Relaxed point defects in Al39Ti19Zr2 (Pmm2)

Each is one defect in a periodic cell, named by the atoms that it adds and removes. Nearby atoms may have rearranged, and its site needn't be the most stable one. Unless it was free, the lattice is the bulk crystal's, which may come from another functional.

One interstitial H atom (Al78HTi38Zr4), relaxed in r2SCAN with the lattice free:
121
Lattice="-3.9664 -3.9738 0 -7.9328 0 0 19.8321 0 -60.836" pbc="T T T"
Ti 9.919 -1.987 -58.894
Ti 13.882 -1.987 -58.894
H 15.867 -1.987 -58.894
Ti 11.901 -3.963 -58.674
Ti 11.901 -0.012 -58.674
Al 11.901 -1.987 -56.769
Al 13.884 -0.001 -56.776
Al 17.85 -0.001 -56.776
Al 15.867 -1.987 -56.725
Ti 11.901 -3.972 -54.798
Ti 11.901 -0.003 -54.798
Al 9.921 -1.987 -54.653
Al 13.88 -1.987 -54.653
Al 7.934 -1.987 -52.761
Al 11.901 -1.987 -52.759
Ti 9.917 -0.001 -52.564
Ti 13.884 -0.001 -52.564
Al 9.917 -1.987 -50.684
Al 13.885 -1.987 -50.684
Al 11.901 -0.001 -50.687
Al 15.867 -0.001 -50.687
Ti 9.917 -0.001 -48.807
Ti 13.884 -0.001 -48.807
Al 7.934 -1.987 -48.604
Al 11.901 -1.987 -48.604
Al 7.934 -0.001 -46.74
Al 11.901 -0.001 -46.74
Ti 5.951 -1.987 -46.54
Ti 9.917 -1.987 -46.54
Al 7.934 -1.987 -44.66
Al 11.901 -1.987 -44.66
Al 9.917 -0.001 -44.66
Al 13.884 -0.001 -44.66
Ti 5.951 -1.987 -42.778
Ti 9.917 -1.987 -42.778
Al 7.934 -0.001 -42.58
Al 11.901 -0.001 -42.58
Al 5.951 -0.001 -40.717
Al 9.917 -0.001 -40.717
Ti 3.968 -1.987 -40.513
Ti 7.934 -1.987 -40.513
Al 5.951 -1.987 -38.633
Al 9.917 -1.987 -38.633
Al 7.934 -0.001 -38.639
Al 11.901 -0.001 -38.639
Ti 3.968 -1.987 -36.769
Ti 7.934 -1.987 -36.769
Al 5.951 -0.001 -36.563
Al 9.917 -0.001 -36.563
Al 1.985 -1.987 -34.632
Al 5.951 -1.987 -34.632
Zr 3.968 -0.001 -34.366
Zr 7.934 -0.001 -34.366
Al 3.968 -1.987 -32.383
Al 7.934 -1.987 -32.383
Al 5.951 -0.001 -32.385
Al 9.917 -0.001 -32.385
Al 1.985 -1.987 -30.306
Al 5.951 -1.987 -30.306
Zr 3.968 -0.001 -30.301
Zr 7.934 -0.001 -30.301
Al 0.001 -1.987 -28.202
Al 3.968 -1.987 -28.202
Al 1.985 -0.001 -28.197
Al 5.951 -0.001 -28.197
Ti 3.968 -0.001 -26.348
Ti 7.934 -0.001 -26.348
Al 1.985 -1.987 -26.144
Al 5.951 -1.987 -26.144
Al 1.985 -0.001 -24.281
Al 5.951 -0.001 -24.281
Ti 0.001 -1.987 -24.08
Ti 3.968 -1.987 -24.08
Al -1.982 -1.987 -22.205
Al 1.985 -1.987 -22.205
Al 0.001 -0.001 -22.202
Al 3.968 -0.001 -22.202
Ti 0.001 -1.987 -20.326
Ti 3.968 -1.987 -20.326
Al 1.985 -0.001 -20.124
Al 5.951 -0.001 -20.124
Al 0.001 -0.001 -18.26
Al 3.968 0 -18.26
Ti -1.982 -1.987 -18.061
Ti 1.985 -1.987 -18.061
Al -3.965 -1.987 -16.181
Al 0.001 -1.987 -16.181
Al -1.982 -0.001 -16.181
Al 1.985 -0.001 -16.181
Ti -1.982 -1.987 -14.301
Ti 1.985 -1.987 -14.301
Al 0.001 -0.001 -14.1
Al 3.968 -0.001 -14.1
Al -3.965 -1.987 -12.236
Al 0.001 -1.987 -12.236
Ti -1.982 -0.001 -12.035
Ti 1.985 -0.001 -12.035
Al -5.948 -1.987 -10.157
Al -1.982 -1.987 -10.157
Al -3.965 0 -10.152
Al 0.001 -0.001 -10.152
Ti -1.982 -0.001 -8.274
Ti 1.985 -0.001 -8.274
Al -3.965 -1.987 -8.079
Al 0.001 -1.987 -8.079
Al -5.948 -1.987 -6.182
Al -1.982 -1.987 -6.182
Ti -3.965 -0.001 -6.049
Ti 0.001 -0.001 -6.049
Al -7.932 -1.987 -4.076
Al -3.965 -1.987 -4.07
Al -5.948 -0.001 -4.075
Al -1.982 -0.001 -4.075
Ti -7.932 -3.967 -2.18
Ti 0.001 -0.008 -2.18
Ti -5.951 -1.987 -1.96
Ti -1.979 -1.987 -1.96
Al -3.965 -1.987 -0.081
Al -7.932 -1.987 -0.01
Al -5.948 -0.001 -0.011
Al -1.982 -0.001 -0.011
